Relaxed structures from a DFT study of SiH(NMe2)3 adsorbed on bare NiSi(010), in the setting Pnma, whose b is the shortest axis

They can include metastable forms and reference structures, such as a clean host or a free molecule. Learned potentials proposed many of the starting structures, and made any amorphous part.

A slab (C6H19N3Ni40Si41), relaxed in r2SCAN+rVV10 with the first 32 atoms held:
109
Lattice="10.1792 0 0 0 11.0949 0 0 0 28" pbc="T T F"
Si 4.181 0.468 5
Si 9.271 0.468 5
Si 1.636 2.305 5
Si 6.726 2.305 5
Ni 5.048 3.819 5
Ni 10.138 3.819 5
Ni 2.503 4.502 5
Ni 7.593 4.502 5
Si 4.181 6.016 5
Si 9.271 6.016 5
Si 1.636 7.853 5
Si 6.726 7.853 5
Ni 5.048 9.367 5
Ni 10.138 9.367 5
Ni 2.503 10.049 5
Ni 7.593 10.049 5
Ni 2.586 1.046 6.674
Ni 7.676 1.046 6.674
Ni 0.041 1.728 6.674
Ni 5.131 1.728 6.674
Si 3.453 3.242 6.674
Si 8.543 3.242 6.674
Si 0.908 5.079 6.674
Si 5.998 5.079 6.674
Ni 2.586 6.593 6.674
Ni 7.676 6.593 6.674
Ni 0.041 7.276 6.674
Ni 5.131 7.276 6.674
Si 3.453 8.79 6.674
Si 8.543 8.79 6.674
Si 0.908 10.627 6.674
Si 5.998 10.627 6.674
Si 4.184 5.842 8.183
Si 9.276 5.852 8.194
Si 1.631 8.027 8.186
Si 6.713 8.028 8.2
Ni 2.468 4.4 8.339
Ni 7.562 4.41 8.349
Si 4.158 0.586 8.427
Si 9.263 0.563 8.413
Si 1.631 2.197 8.431
Si 6.71 2.216 8.408
Ni 5.024 3.72 8.384
Ni 10.12 3.72 8.368
Ni 4.997 9.488 8.406
Ni 10.11 9.469 8.371
Ni 7.572 10.147 8.394
Ni 2.485 10.15 8.366
Ni 2.578 6.6 9.585
Ni 7.68 6.614 9.625
Ni 0.05 7.248 9.64
Ni 5.102 7.262 9.617
Si 0.885 5.139 9.914
Si 5.978 5.171 9.904
Si 8.537 8.695 9.917
Si 3.353 8.721 9.962
Ni 7.618 1.105 10.216
Ni 0.01 1.668 10.224
Si 3.462 3.34 10.169
Si 8.598 3.331 10.167
Si 1.043 10.513 10.201
Si 5.976 10.595 10.193
Ni 2.559 1.125 10.296
Ni 5.07 1.69 10.259
Ni 2.463 4.975 11.538
Ni 7.556 4.958 11.523
Si 1.702 7.356 11.542
Ni 4.979 8.943 11.482
Ni 10.138 8.931 11.526
Si 9.195 11.085 11.492
Si 1.562 2.783 11.631
Si 6.695 2.784 11.593
Ni 4.978 4.184 11.585
Ni 10.058 4.212 11.63
Si 4.292 6.399 11.571
Si 9.353 6.427 11.612
Si 6.786 7.457 11.561
Ni 7.495 9.685 11.567
Si 4.117 0.05 11.755
Ni 2.455 9.6 11.901
H 1.501 9.72 13.076
N 4.372 0.404 13.625
H 0.48 0.462 13.558
H 4.692 2.49 13.621
H 6.146 10.325 13.681
H 2.99 2.017 13.772
H 6.386 0.965 13.915
H 5.367 8.563 14.039
Si 2.954 10.218 14.025
C 4.006 1.77 14.077
C 5.733 0.122 14.152
C 0.684 0.682 14.608
H 4.47 7.158 14.567
H 0.757 1.774 14.708
C 4.751 8.181 14.85
N 1.897 0.025 15.038
N 3.576 9.001 15.072
H 9.997 0.346 15.195
H 4.084 1.83 15.163
H 5.685 11.075 15.234
H 2.359 7.319 15.479
H 5.363 8.126 15.76
C 2.621 8.291 15.917
H 1.705 8.866 16.043
C 2.223 0.342 16.415
H 2.305 1.427 16.565
H 3.164 10.97 16.706
H 3.056 8.109 16.907
H 1.44 11.075 17.096

A slab (C6H19N3Ni40Si41), relaxed in r2SCAN+rVV10 with the first 32 atoms held:
109
Lattice="10.1792 0 0 0 11.0949 0 0 0 28" pbc="T T F"
Si 4.181 0.468 5
Si 9.271 0.468 5
Si 1.636 2.305 5
Si 6.726 2.305 5
Ni 5.048 3.819 5
Ni 10.138 3.819 5
Ni 2.503 4.502 5
Ni 7.593 4.502 5
Si 4.181 6.016 5
Si 9.271 6.016 5
Si 1.636 7.853 5
Si 6.726 7.853 5
Ni 5.048 9.367 5
Ni 10.138 9.367 5
Ni 2.503 10.049 5
Ni 7.593 10.049 5
Ni 2.586 1.046 6.674
Ni 7.676 1.046 6.674
Ni 0.041 1.728 6.674
Ni 5.131 1.728 6.674
Si 3.453 3.242 6.674
Si 8.543 3.242 6.674
Si 0.908 5.079 6.674
Si 5.998 5.079 6.674
Ni 2.586 6.593 6.674
Ni 7.676 6.593 6.674
Ni 0.041 7.276 6.674
Ni 5.131 7.276 6.674
Si 3.453 8.79 6.674
Si 8.543 8.79 6.674
Si 0.908 10.627 6.674
Si 5.998 10.627 6.674
Si 9.279 5.822 8.172
Si 4.205 5.899 8.226
Si 1.647 8.023 8.197
Si 6.674 8.014 8.201
Ni 2.484 4.423 8.326
Si 4.153 0.573 8.413
Si 9.261 0.554 8.41
Si 1.643 2.206 8.425
Si 6.7 2.209 8.407
Ni 5.025 3.749 8.377
Ni 10.125 3.707 8.365
Ni 7.558 4.386 8.36
Ni 4.985 9.471 8.388
Ni 10.118 9.467 8.388
Ni 2.48 10.148 8.391
Ni 7.566 10.133 8.387
Ni 2.589 6.609 9.615
Ni 7.674 6.584 9.561
Ni 0.043 7.224 9.608
Ni 5.115 7.296 9.779
Si 0.906 5.121 9.909
Si 5.96 5.161 9.925
Si 8.515 8.668 9.885
Si 3.398 8.737 10.003
Ni 7.622 1.077 10.207
Ni 0.017 1.65 10.225
Ni 5.066 1.718 10.208
Si 8.619 3.311 10.173
Si 3.434 3.358 10.164
Si 5.955 10.555 10.199
Ni 2.542 1.147 10.294
Si 1.079 10.49 10.261
Si 6.678 2.791 11.532
Ni 7.563 4.961 11.51
Si 1.644 7.326 11.527
Si 6.856 7.394 11.52
Ni 10.111 8.901 11.476
Si 9.207 11.066 11.515
Ni 4.958 4.16 11.606
Ni 10.069 4.202 11.629
Ni 2.45 4.969 11.573
Si 9.362 6.408 11.59
Ni 7.492 9.651 11.557
Si 4.121 0.129 11.657
Si 1.571 2.764 11.696
Si 4.278 6.353 11.688
Ni 4.97 8.808 11.853
Ni 2.499 9.51 11.897
H 5.655 9.085 13.17
N 4.584 0.341 13.543
H 6.638 10.817 13.469
H 1.444 0.47 13.613
H 6.378 1.458 13.672
H 2.887 1.607 13.828
Si 4.079 9.622 13.797
C 6.011 0.468 13.955
H 4.446 2.392 13.986
N 2.289 9.652 13.989
C 3.893 1.476 14.209
H 0.349 10.363 14.246
H 0.797 8.193 14.285
C 1.369 10.746 14.325
H 2.448 7.573 14.41
H 6.104 7.742 14.616
C 1.803 8.42 14.645
H 6.074 0.346 15.039
H 1.521 0.031 15.345
H 3.873 1.319 15.291
N 4.655 9.091 15.326
C 5.769 8.19 15.551
H 1.776 8.551 15.733
H 6.623 8.708 16.01
H 5.468 7.377 16.225
H 3.275 10.28 16.376
C 4.122 9.621 16.566
H 4.882 10.197 17.112
H 3.781 8.816 17.23

A slab (C6H19N3Ni40Si41), relaxed in r2SCAN+rVV10 with the first 32 atoms held:
109
Lattice="10.1792 0 0 0 11.0949 0 0 0 28" pbc="T T F"
Si 4.181 0.468 5
Si 9.271 0.468 5
Si 1.636 2.305 5
Si 6.726 2.305 5
Ni 5.048 3.819 5
Ni 10.138 3.819 5
Ni 2.503 4.502 5
Ni 7.593 4.502 5
Si 4.181 6.016 5
Si 9.271 6.016 5
Si 1.636 7.853 5
Si 6.726 7.853 5
Ni 5.048 9.367 5
Ni 10.138 9.367 5
Ni 2.503 10.049 5
Ni 7.593 10.049 5
Ni 2.586 1.046 6.674
Ni 7.676 1.046 6.674
Ni 0.041 1.728 6.674
Ni 5.131 1.728 6.674
Si 3.453 3.242 6.674
Si 8.543 3.242 6.674
Si 0.908 5.079 6.674
Si 5.998 5.079 6.674
Ni 2.586 6.593 6.674
Ni 7.676 6.593 6.674
Ni 0.041 7.276 6.674
Ni 5.131 7.276 6.674
Si 3.453 8.79 6.674
Si 8.543 8.79 6.674
Si 0.908 10.627 6.674
Si 5.998 10.627 6.674
Si 4.178 5.843 8.186
Si 9.275 5.833 8.174
Si 1.624 8.037 8.193
Si 6.718 8.043 8.178
Ni 7.558 4.395 8.339
Si 4.172 0.567 8.413
Si 9.249 0.588 8.428
Si 1.621 2.207 8.413
Si 6.721 2.195 8.426
Ni 5.029 3.714 8.368
Ni 10.116 3.714 8.384
Ni 2.469 4.402 8.355
Ni 5.019 9.48 8.384
Ni 10.085 9.493 8.408
Ni 2.48 10.153 8.393
Ni 7.572 10.157 8.378
Ni 2.585 6.617 9.619
Ni 7.665 6.601 9.552
Ni 5.132 7.249 9.613
Ni 0.013 7.262 9.593
Si 5.968 5.145 9.9
Si 0.882 5.178 9.9
Si 3.436 8.694 9.909
Si 8.448 8.717 9.968
Ni 2.53 1.102 10.224
Ni 5.1 1.664 10.221
Si 3.519 3.332 10.177
Si 8.569 3.348 10.171
Si 6.173 10.491 10.247
Si 0.882 10.584 10.213
Ni 7.645 1.141 10.292
Ni 10.157 1.681 10.266
Ni 2.464 4.968 11.517
Ni 7.558 4.995 11.519
Si 6.768 7.329 11.504
Ni 5.039 8.906 11.513
Ni 10.074 8.909 11.495
Si 4.123 11.068 11.488
Si 1.595 2.804 11.571
Si 6.648 2.818 11.595
Ni 4.966 4.247 11.635
Ni 10.065 4.213 11.595
Si 9.379 6.431 11.56
Si 4.246 6.457 11.602
Si 1.702 7.448 11.582
Ni 2.414 9.673 11.575
Si 9.171 0.027 11.751
Ni 7.566 9.52 11.954
H 6.798 9.395 13.258
H 1.378 0.709 13.394
H 5.987 0.702 13.38
N 9.478 0.394 13.611
H 8.16 2.059 13.691
H 9.881 2.466 13.718
H 0.924 10.147 13.858
C 0.702 0.109 14.01
C 9.131 1.756 14.079
H 7.989 7.363 14.135
Si 8.126 10.163 14.08
C 5.977 0.785 14.47
H 6.118 1.847 14.72
H 9.629 7.048 14.704
H 4.978 0.489 14.819
C 8.696 7.578 14.935
N 6.997 11.035 15.048
H 0.851 0.377 15.056
N 8.919 9.008 15.062
H 9.103 1.772 15.172
H 8.29 7.17 15.87
H 0.636 8.962 16.004
C 9.789 9.313 16.181
H 9.825 10.383 16.382
C 6.992 11.077 16.494
H 7.368 0.938 16.89
H 7.59 10.269 16.91
H 5.967 10.956 16.864
H 9.426 8.821 17.093

A slab (C6H19N3Ni40Si41), relaxed in r2SCAN+rVV10 with the first 32 atoms held:
109
Lattice="10.1792 0 0 0 11.0949 0 0 0 28" pbc="T T F"
Si 4.181 0.468 5
Si 9.271 0.468 5
Si 1.636 2.305 5
Si 6.726 2.305 5
Ni 5.048 3.819 5
Ni 10.138 3.819 5
Ni 2.503 4.502 5
Ni 7.593 4.502 5
Si 4.181 6.016 5
Si 9.271 6.016 5
Si 1.636 7.853 5
Si 6.726 7.853 5
Ni 5.048 9.367 5
Ni 10.138 9.367 5
Ni 2.503 10.049 5
Ni 7.593 10.049 5
Ni 2.586 1.046 6.674
Ni 7.676 1.046 6.674
Ni 0.041 1.728 6.674
Ni 5.131 1.728 6.674
Si 3.453 3.242 6.674
Si 8.543 3.242 6.674
Si 0.908 5.079 6.674
Si 5.998 5.079 6.674
Ni 2.586 6.593 6.674
Ni 7.676 6.593 6.674
Ni 0.041 7.276 6.674
Ni 5.131 7.276 6.674
Si 3.453 8.79 6.674
Si 8.543 8.79 6.674
Si 0.908 10.627 6.674
Si 5.998 10.627 6.674
Si 4.178 5.84 8.18
Si 9.272 5.828 8.179
Si 1.638 8.037 8.184
Si 6.702 8.039 8.188
Ni 2.467 4.399 8.335
Si 4.153 0.591 8.428
Si 9.269 0.57 8.411
Si 1.64 2.189 8.439
Si 6.706 2.213 8.403
Ni 5.018 3.717 8.396
Ni 10.126 3.709 8.36
Ni 7.557 4.398 8.36
Ni 4.99 9.497 8.406
Ni 10.118 9.483 8.392
Ni 2.48 10.158 8.379
Ni 7.574 10.156 8.382
Ni 2.576 6.608 9.584
Ni 7.671 6.608 9.591
Ni 0.045 7.234 9.593
Ni 5.095 7.268 9.603
Si 0.892 5.131 9.911
Si 5.961 5.192 9.896
Si 8.516 8.678 9.875
Si 3.355 8.729 9.981
Ni 7.629 1.111 10.203
Ni 0.025 1.668 10.222
Si 8.643 3.343 10.18
Si 3.438 3.351 10.185
Si 5.995 10.591 10.193
Ni 2.559 1.146 10.324
Ni 5.065 1.691 10.26
Si 1.103 10.489 10.267
Si 6.675 2.842 11.502
Ni 7.559 4.984 11.5
Si 1.674 7.35 11.528
Ni 5.013 8.919 11.483
Ni 10.102 8.893 11.466
Si 9.216 11.064 11.454
Ni 4.958 4.228 11.583
Ni 2.459 4.995 11.555
Si 4.268 6.455 11.591
Si 9.342 6.457 11.585
Si 6.802 7.441 11.561
Ni 7.516 9.663 11.557
Si 4.121 0.015 11.713
Si 1.562 2.793 11.701
Ni 10.069 4.251 11.654
Ni 2.457 9.534 11.899
H 6.521 1.146 13.425
H 4.598 2.52 13.526
N 4.542 0.415 13.628
H 6.407 10.476 13.586
H 1.391 0.693 13.686
C 6.004 0.334 13.94
H 3.009 1.872 13.93
H 0.193 10.518 13.887
N 2.162 9.832 14.013
C 4.077 1.749 14.101
H 0.729 8.305 14.24
H 4.639 8.916 14.232
C 1.156 10.885 14.25
H 2.394 7.774 14.499
Si 3.819 10.093 14.537
C 1.689 8.589 14.676
H 6.148 0.431 15.02
H 4.314 1.867 15.16
H 1.053 0.021 15.317
H 1.57 8.747 15.756
N 3.981 10.361 16.218
H 2.626 0.871 16.416
H 5.414 8.832 16.39
C 3.257 0.229 17.027
C 4.896 9.56 17.014
H 5.65 10.191 17.502
H 3.952 0.875 17.58
H 4.358 9.015 17.8
H 2.617 10.821 17.765

A slab (C6H19N3Ni40Si41), relaxed in r2SCAN+rVV10 with the first 32 atoms held:
109
Lattice="10.1792 0 0 0 11.0949 0 0 0 28" pbc="T T F"
Si 4.181 0.468 5
Si 9.271 0.468 5
Si 1.636 2.305 5
Si 6.726 2.305 5
Ni 5.048 3.819 5
Ni 10.138 3.819 5
Ni 2.503 4.502 5
Ni 7.593 4.502 5
Si 4.181 6.016 5
Si 9.271 6.016 5
Si 1.636 7.853 5
Si 6.726 7.853 5
Ni 5.048 9.367 5
Ni 10.138 9.367 5
Ni 2.503 10.049 5
Ni 7.593 10.049 5
Ni 2.586 1.046 6.674
Ni 7.676 1.046 6.674
Ni 0.041 1.728 6.674
Ni 5.131 1.728 6.674
Si 3.453 3.242 6.674
Si 8.543 3.242 6.674
Si 0.908 5.079 6.674
Si 5.998 5.079 6.674
Ni 2.586 6.593 6.674
Ni 7.676 6.593 6.674
Ni 0.041 7.276 6.674
Ni 5.131 7.276 6.674
Si 3.453 8.79 6.674
Si 8.543 8.79 6.674
Si 0.908 10.627 6.674
Si 5.998 10.627 6.674
Si 9.249 0.482 8.345
Ni 5.044 3.773 8.335
Si 4.169 5.943 8.265
Si 9.264 5.947 8.289
Si 1.641 7.895 8.288
Si 6.726 7.931 8.27
Ni 10.126 9.386 8.331
Si 4.178 0.536 8.399
Si 6.709 2.249 8.381
Si 1.65 2.262 8.381
Ni 10.134 3.78 8.356
Ni 2.49 4.465 8.352
Ni 7.558 4.456 8.377
Ni 5.03 9.425 8.368
Ni 2.505 10.092 8.356
Ni 7.571 10.091 8.368
Ni 7.641 6.601 9.849
Ni 5.128 7.266 9.815
Ni 2.599 6.583 9.901
Ni 0.057 7.251 9.875
Ni 0.001 1.695 10.038
Si 3.544 3.287 10.048
Si 0.9 5.121 9.994
Si 5.895 5.096 10.017
Si 3.428 8.729 9.954
Si 8.54 8.714 9.958
Si 0.958 10.602 10.037
Si 8.555 3.261 10.053
Si 5.986 10.63 10.102
Ni 2.597 1.108 10.188
Ni 7.648 1.085 10.152
Ni 5.142 1.694 10.205
Si 9.299 0.174 11.516
Si 1.524 2.602 11.478
Ni 7.536 4.681 11.453
Ni 4.996 9.217 11.507
Ni 10.139 9.188 11.504
Ni 2.453 9.898 11.538
Ni 7.544 9.888 11.523
Ni 10.031 3.997 11.573
Ni 2.551 4.636 11.551
Si 4.267 6.224 11.65
Si 9.267 6.166 11.637
Si 6.747 7.742 11.627
Si 4.118 0.27 11.746
Si 6.796 2.571 11.71
Si 1.72 7.755 11.679
Ni 4.97 3.925 11.865
H 3.554 3.822 12.598
H 7.147 0.046 13.518
N 4.22 0.989 13.622
N 6.951 2.155 13.667
H 2.504 2.276 13.727
Si 5.145 2.664 13.693
H 2.154 0.535 13.82
H 8.78 3.174 13.974
C 7.496 0.869 14.141
H 8.585 0.894 14.06
C 2.849 1.322 14.127
H 7.349 4.213 14.075
H 5.486 10.404 14.053
C 7.747 3.231 14.329
H 3.788 4.958 14.519
H 3.807 10.217 14.504
C 4.637 10.926 14.478
H 7.226 0.692 15.184
H 2.879 1.394 15.217
N 4.845 3.298 15.26
H 7.713 3.087 15.411
H 4.851 0.171 15.493
C 4.024 4.479 15.468
H 3.081 4.227 15.974
H 4.557 5.207 16.092
H 5.924 1.855 16.352
C 5.238 2.686 16.512
H 4.372 2.306 17.074
H 5.746 3.417 17.154

A slab (C6H19N3Ni40Si41), relaxed in r2SCAN+rVV10 with the first 32 atoms held:
109
Lattice="10.1792 0 0 0 11.0949 0 0 0 28" pbc="T T F"
Si 4.181 0.468 5
Si 9.271 0.468 5
Si 1.636 2.305 5
Si 6.726 2.305 5
Ni 5.048 3.819 5
Ni 10.138 3.819 5
Ni 2.503 4.502 5
Ni 7.593 4.502 5
Si 4.181 6.016 5
Si 9.271 6.016 5
Si 1.636 7.853 5
Si 6.726 7.853 5
Ni 5.048 9.367 5
Ni 10.138 9.367 5
Ni 2.503 10.049 5
Ni 7.593 10.049 5
Ni 2.586 1.046 6.674
Ni 7.676 1.046 6.674
Ni 0.041 1.728 6.674
Ni 5.131 1.728 6.674
Si 3.453 3.242 6.674
Si 8.543 3.242 6.674
Si 0.908 5.079 6.674
Si 5.998 5.079 6.674
Ni 2.586 6.593 6.674
Ni 7.676 6.593 6.674
Ni 0.041 7.276 6.674
Ni 5.131 7.276 6.674
Si 3.453 8.79 6.674
Si 8.543 8.79 6.674
Si 0.908 10.627 6.674
Si 5.998 10.627 6.674
Si 4.174 0.398 8.264
Si 9.281 0.413 8.302
Si 1.621 2.37 8.276
Si 6.723 2.383 8.273
Ni 5.023 3.861 8.348
Ni 2.5 4.541 8.334
Si 1.618 7.833 8.343
Ni 5.054 9.319 8.346
Ni 2.473 10.01 8.344
Ni 10.119 3.854 8.357
Ni 7.579 4.545 8.379
Si 4.198 6.061 8.38
Si 9.251 6.052 8.367
Si 6.724 7.795 8.394
Ni 10.118 9.332 8.352
Ni 7.591 9.998 8.392
Ni 2.571 1.036 9.822
Ni 7.68 1.074 9.849
Ni 5.119 1.728 9.836
Ni 0.05 1.73 9.928
Si 5.958 10.707 9.938
Si 3.396 3.192 9.974
Si 8.557 3.207 9.999
Si 0.933 5.073 10.043
Ni 2.586 6.612 10.039
Si 3.535 8.828 10.034
Si 0.853 10.631 10.035
Si 5.998 5.043 10.087
Ni 0.042 7.231 10.094
Si 8.594 8.782 10.118
Ni 7.643 6.623 10.159
Ni 5.116 7.217 10.209
Si 1.669 8.153 11.434
Ni 7.536 10.205 11.441
Ni 4.988 3.618 11.518
Ni 7.548 4.36 11.546
Ni 2.524 10.233 11.492
Si 9.268 0.546 11.624
Si 1.694 2.095 11.636
Si 6.773 2.195 11.638
Ni 10.177 3.759 11.594
Si 4.087 5.722 11.613
Ni 5.011 9.55 11.553
Si 4.259 0.631 11.656
Ni 2.401 4.295 11.676
Si 9.21 5.893 11.716
Si 6.714 8.077 11.708
Ni 10.074 9.468 11.748
H 1.038 4.477 12.595
H 6.76 5.455 13.425
N 7.097 7.565 13.573
Si 8.948 7.136 13.716
H 5.329 6.429 13.799
N 9.889 8.636 13.947
C 6.398 6.319 13.995
H 1.403 7.336 14.001
H 9.185 4.336 14.136
H 6.837 9.618 14.081
H 8.595 10.299 14.211
H 1.751 9.05 14.277
H 5.46 8.583 14.431
C 1.036 8.249 14.481
C 6.551 8.64 14.455
H 0.097 10.585 14.586
C 9.471 9.851 14.668
C 9.12 4.735 15.149
H 6.564 6.141 15.059
N 9.115 6.188 15.139
H 6.899 8.496 15.481
H 8.206 4.335 15.612
H 0.989 8.065 15.561
H 9.98 4.36 15.717
H 9.285 9.665 15.734
C 9.024 6.727 16.481
H 9.03 7.816 16.474
H 8.105 6.397 16.988
H 9.87 6.39 17.095

A slab (C6H19N3Ni40Si41), relaxed in r2SCAN+rVV10 with the first 32 atoms held:
109
Lattice="10.1792 0 0 0 11.0949 0 0 0 28" pbc="T T F"
Si 4.181 0.468 5
Si 9.271 0.468 5
Si 1.636 2.305 5
Si 6.726 2.305 5
Ni 5.048 3.819 5
Ni 10.138 3.819 5
Ni 2.503 4.502 5
Ni 7.593 4.502 5
Si 4.181 6.016 5
Si 9.271 6.016 5
Si 1.636 7.853 5
Si 6.726 7.853 5
Ni 5.048 9.367 5
Ni 10.138 9.367 5
Ni 2.503 10.049 5
Ni 7.593 10.049 5
Ni 2.586 1.046 6.674
Ni 7.676 1.046 6.674
Ni 0.041 1.728 6.674
Ni 5.131 1.728 6.674
Si 3.453 3.242 6.674
Si 8.543 3.242 6.674
Si 0.908 5.079 6.674
Si 5.998 5.079 6.674
Ni 2.586 6.593 6.674
Ni 7.676 6.593 6.674
Ni 0.041 7.276 6.674
Ni 5.131 7.276 6.674
Si 3.453 8.79 6.674
Si 8.543 8.79 6.674
Si 0.908 10.627 6.674
Si 5.998 10.627 6.674
Si 4.169 0.398 8.268
Si 9.263 0.402 8.291
Si 1.639 2.346 8.29
Si 6.726 2.381 8.273
Ni 10.126 3.837 8.331
Si 9.249 6.027 8.343
Ni 5.045 9.322 8.335
Ni 5.03 3.875 8.367
Ni 2.505 4.543 8.356
Ni 7.571 4.541 8.367
Si 4.178 6.082 8.398
Si 1.65 7.811 8.379
Si 6.709 7.798 8.38
Ni 10.134 9.33 8.355
Ni 2.491 10.014 8.352
Ni 7.558 10.006 8.377
Ni 5.128 1.719 9.82
Ni 2.599 1.036 9.906
Ni 7.641 1.054 9.857
Ni 0.056 1.704 9.881
Si 3.428 3.182 9.955
Si 8.54 3.169 9.961
Si 0.955 5.057 10.034
Ni 0.001 7.244 10.033
Si 3.545 8.834 10.046
Si 8.553 8.806 10.049
Si 5.895 10.643 10.019
Si 0.899 10.668 9.996
Si 5.986 5.082 10.099
Ni 7.648 6.632 10.149
Ni 2.598 6.654 10.183
Ni 5.143 7.241 10.205
Ni 10.139 3.649 11.504
Ni 4.995 3.676 11.507
Ni 7.546 4.347 11.523
Ni 2.452 4.354 11.535
Si 9.301 5.731 11.52
Si 1.524 8.146 11.473
Ni 2.55 10.179 11.549
Ni 7.535 10.219 11.453
Si 9.265 0.61 11.638
Si 6.745 2.204 11.628
Ni 10.03 9.538 11.572
Si 4.265 0.672 11.651
Si 1.717 2.214 11.679
Si 4.116 5.822 11.746
Si 6.795 8.111 11.711
Ni 4.97 9.469 11.865
H 3.555 9.368 12.597
H 7.123 5.58 13.512
N 4.209 6.54 13.622
N 6.944 7.69 13.667
H 2.502 7.839 13.724
Si 5.143 8.21 13.694
H 2.14 6.1 13.812
H 8.782 8.692 13.978
H 5.461 4.85 14.059
C 7.477 6.398 14.14
H 8.566 6.413 14.064
C 2.839 6.882 14.123
H 7.359 9.743 14.079
C 7.749 8.757 14.332
H 3.778 4.675 14.502
C 4.613 5.378 14.48
H 3.795 10.51 14.517
H 7.199 6.219 15.181
H 2.865 6.952 15.213
N 4.843 8.845 15.26
H 7.712 8.613 15.414
H 4.825 5.716 15.496
C 4.024 10.028 15.467
H 3.078 9.777 15.966
H 4.556 10.753 16.096
H 5.913 7.396 16.354
C 5.23 8.231 16.512
H 4.36 7.854 17.072
H 5.74 8.959 17.157

A slab (C6H19N3Ni40Si41), relaxed in rev-vdW-DF2 with the first 32 atoms held:
109
Lattice="10.2708 0 0 0 11.1947 0 0 0 28.252" pbc="T T F"
Si 4.219 0.472 5.045
Si 9.354 0.472 5.045
Si 1.651 2.326 5.045
Si 6.787 2.326 5.045
Ni 5.093 3.853 5.045
Ni 10.229 3.853 5.045
Ni 2.526 4.543 5.045
Ni 7.661 4.543 5.045
Si 4.219 6.07 5.045
Si 9.354 6.07 5.045
Si 1.651 7.924 5.045
Si 6.787 7.924 5.045
Ni 5.093 9.451 5.045
Ni 10.229 9.451 5.045
Ni 2.526 10.139 5.045
Ni 7.661 10.139 5.045
Ni 2.609 1.055 6.734
Ni 7.745 1.055 6.734
Ni 0.041 1.744 6.734
Ni 5.177 1.744 6.734
Si 3.484 3.271 6.734
Si 8.62 3.271 6.734
Si 0.916 5.125 6.734
Si 6.052 5.125 6.734
Ni 2.609 6.652 6.734
Ni 7.745 6.652 6.734
Ni 0.041 7.341 6.734
Ni 5.177 7.341 6.734
Si 3.484 8.869 6.734
Si 8.62 8.869 6.734
Si 0.916 10.723 6.734
Si 6.052 10.723 6.734
Si 4.206 5.912 8.269
Si 9.35 5.899 8.257
Si 1.628 8.094 8.277
Si 6.767 8.1 8.258
Ni 5.072 3.755 8.435
Ni 2.492 4.444 8.425
Ni 7.626 4.433 8.411
Ni 5.064 9.563 8.449
Ni 7.637 10.24 8.447
Si 4.197 0.571 8.486
Si 9.316 0.591 8.498
Si 1.62 2.228 8.483
Si 6.766 2.211 8.502
Ni 10.203 3.755 8.456
Ni 10.175 9.577 8.478
Ni 2.501 10.236 8.455
Ni 2.609 6.686 9.733
Ni 7.731 6.665 9.654
Ni 0.011 7.322 9.706
Ni 5.176 7.309 9.727
Si 0.904 5.218 9.981
Si 6.033 5.182 9.98
Si 3.48 8.787 9.99
Si 8.536 8.804 10.05
Ni 2.555 1.107 10.295
Ni 5.144 1.683 10.306
Ni 10.246 1.698 10.342
Si 3.546 3.359 10.252
Si 8.64 3.375 10.255
Si 6.204 10.595 10.316
Si 0.906 10.676 10.287
Ni 7.708 1.14 10.382
Si 4.156 0.012 11.627
Ni 2.488 4.982 11.621
Ni 7.625 5.028 11.627
Si 6.841 7.434 11.614
Ni 5.084 9.015 11.621
Ni 10.168 9.017 11.599
Si 1.612 2.795 11.68
Si 6.708 2.813 11.719
Ni 10.166 4.223 11.679
Ni 5.017 4.256 11.721
Si 4.295 6.474 11.727
Si 9.483 6.45 11.689
Si 1.726 7.55 11.712
Ni 2.447 9.778 11.67
Si 9.265 0.052 11.834
Ni 7.633 9.655 12.033
H 6.827 9.573 13.341
H 5.955 0.65 13.537
H 1.373 0.75 13.509
N 9.558 0.41 13.725
H 8.209 2.063 13.812
H 9.936 2.499 13.796
H 0.931 10.268 13.957
C 0.696 0.134 14.123
C 9.2 1.776 14.186
H 7.866 7.507 14.241
Si 8.187 10.275 14.189
C 6.004 0.773 14.631
H 6.148 1.853 14.838
H 9.495 7.047 14.783
H 5.02 0.48 15.048
C 8.611 7.665 15.031
N 8.968 9.073 15.145
H 0.847 0.396 15.18
N 7.064 11.149 15.185
H 9.199 1.81 15.287
H 8.186 7.294 15.984
H 0.633 8.862 16.001
C 9.911 9.295 16.23
H 10.043 10.361 16.447
C 7.144 0.049 16.631
H 7.49 1.047 16.971
H 7.817 10.483 17.039
H 6.144 11.079 17.074
H 9.548 8.812 17.158
